Relaxed point defects in MgCu6Ga6 (Immm)

Each is one defect in a periodic cell, named by the atoms that it adds and removes. Nearby atoms may have rearranged, and its site needn't be the most stable one. Unless it was free, the lattice is the bulk crystal's, which may come from another functional.

One Mg vacancy (Cu24Ga24Mg3), relaxed in r2SCAN:
51
Lattice="-5.0507 8.316 0 -5.0507 -8.316 0 5.0507 0 8.705" pbc="T T T"
Ga -5.051 -5.567 0
Ga -5.051 -2.942 0
Cu -7.566 -2.041 0
Cu -2.535 -2.041 0
Mg -5.051 0 0
Cu -7.566 2.041 0
Cu -2.535 2.041 0
Ga -5.051 2.942 0
Ga -5.051 5.567 0
Ga -2.525 -4.158 1.376
Ga -2.525 4.158 1.376
Ga -7.709 0 1.458
Ga -2.392 0 1.458
Cu -3.775 -6.209 2.194
Cu -1.276 -2.107 2.194
Cu -6.309 -2.04 2.167
Cu -3.792 -2.04 2.167
Cu -6.309 2.04 2.167
Cu -3.792 2.04 2.167
Cu -1.276 2.107 2.194
Cu -3.775 6.209 2.194
Ga -5.051 -4.143 2.791
Ga -5.051 4.143 2.791
Ga 0 0 2.853
Ga -5.051 0 3.028
Ga -2.525 -7.059 4.353
Mg -2.525 -4.158 4.353
Cu -5.051 -2.145 4.355
Cu 0 -2.145 4.35
Ga -2.525 -1.257 4.353
Ga -2.525 1.257 4.353
Cu -5.051 2.145 4.355
Cu 0 2.145 4.35
Mg -2.525 4.158 4.353
Ga -2.525 7.059 4.353
Ga 0 0 5.677
Ga 0 -4.143 5.914
Ga -5.051 0 5.852
Ga 0 4.143 5.914
Cu -1.276 -6.209 6.511
Cu -3.775 -2.107 6.511
Cu -1.259 -2.04 6.538
Cu 1.259 -2.04 6.538
Cu -1.259 2.04 6.538
Cu 1.259 2.04 6.538
Cu -3.775 2.107 6.511
Cu -1.276 6.209 6.511
Ga -2.658 0 7.247
Ga 2.658 0 7.247
Ga -2.525 -4.158 7.329
Ga -2.525 4.158 7.329

One Cu vacancy (Cu23Ga24Mg4), relaxed in r2SCAN:
51
Lattice="-5.0507 8.316 0 -5.0507 -8.316 0 5.0507 0 8.705" pbc="T T T"
Ga -5.02 -5.445 0.046
Ga -5.053 -2.875 0.003
Cu -7.573 -1.994 0.006
Cu -2.516 -2.004 0.004
Mg -5.083 0.007 0.022
Cu -7.605 1.996 0.028
Cu -2.519 1.999 0.001
Ga -5.06 2.874 0.008
Ga -5.063 5.411 0.012
Ga -2.595 -4.213 1.39
Ga -2.521 4.155 1.36
Ga -2.516 0.004 1.572
Ga -7.647 0.068 1.623
Cu -6.313 -2.079 2.176
Cu -3.786 -2.091 2.179
Cu -1.263 -2.079 2.176
Cu -6.349 2.089 2.187
Cu -3.788 2.079 2.176
Cu -1.227 2.069 2.165
Cu -3.79 6.249 2.174
Ga -4.98 -4.226 2.73
Ga -5.06 4.154 2.781
Ga -5.055 0.003 2.992
Ga 0.07 0.055 2.963
Ga -2.556 -7.029 4.306
Cu -5.053 -2.164 4.346
Cu -0.01 -2.154 4.348
Ga -2.513 -1.253 4.341
Ga -2.516 1.284 4.344
Cu 0.029 2.162 4.325
Mg -2.493 4.151 4.33
Ga -2.523 7.033 4.35
Mg -2.516 -4.138 4.366
Cu -5.057 2.159 4.351
Ga -5.069 0.002 5.704
Ga -0.003 0.007 5.704
Ga 0.008 -4.156 5.931
Ga 0.01 4.149 5.909
Cu -1.263 -6.237 6.529
Cu -3.788 -2.079 6.529
Cu -1.268 -2.072 6.524
Cu 1.263 -2.079 6.529
Cu -3.793 2.077 6.54
Cu -1.263 2.079 6.529
Cu 1.267 2.081 6.518
Cu -1.257 6.23 6.533
Ga -2.535 0.009 7.148
Ga 2.518 -0.002 7.127
Ga -2.507 -4.16 7.353
Ga -2.523 4.151 7.354
Mg -0.009 8.296 8.691

One Ga vacancy (Cu24Ga23Mg4), relaxed in r2SCAN:
51
Lattice="-5.0507 8.316 0 -5.0507 -8.316 0 5.0507 0 8.705" pbc="T T T"
Mg -5.051 -5.736 0
Ga -5.051 -2.811 0
Cu -7.581 -2.094 0
Cu -2.521 -2.094 0
Mg -5.051 0.078 0
Cu -7.485 1.957 0
Cu -2.616 1.957 0
Ga -5.051 2.918 0
Ga -5.051 5.507 0
Ga -2.578 -4.229 1.355
Ga -7.744 -0.048 1.447
Ga -2.357 -0.048 1.447
Ga -2.472 4.087 1.355
Cu -1.284 -2.182 2.192
Cu -6.312 -2.061 2.171
Cu -3.789 -2.061 2.171
Cu -6.299 1.971 2.172
Cu -3.803 1.971 2.172
Cu -3.767 6.134 2.192
Cu -3.74 -6.267 2.262
Cu -1.311 2.049 2.262
Ga -5.051 -4.204 2.696
Ga -5.051 4.08 2.73
Ga 0 -0.059 2.858
Ga -5.051 -0.057 3.061
Cu -5.051 -2.252 4.349
Cu -5.051 2.119 4.337
Ga -2.525 -7.137 4.353
Mg -2.525 -4.236 4.353
Cu 0 -2.252 4.356
Ga -2.525 -1.331 4.353
Ga -2.525 1.179 4.353
Cu 0 2.119 4.368
Mg -2.525 4.08 4.353
Ga -2.525 6.985 4.353
Ga 0 -0.057 5.644
Ga -5.051 -0.059 5.847
Ga 0 -4.204 6.009
Ga 0 4.08 5.975
Cu -1.311 -6.267 6.443
Cu -3.74 2.049 6.443
Cu -3.767 -2.182 6.514
Cu -1.261 -2.061 6.534
Cu 1.261 -2.061 6.534
Cu -1.248 1.971 6.533
Cu 1.248 1.971 6.533
Cu -1.284 6.134 6.514
Ga -2.693 -0.048 7.258
Ga 2.693 -0.048 7.258
Ga -2.472 -4.229 7.351
Ga -2.578 4.087 7.351
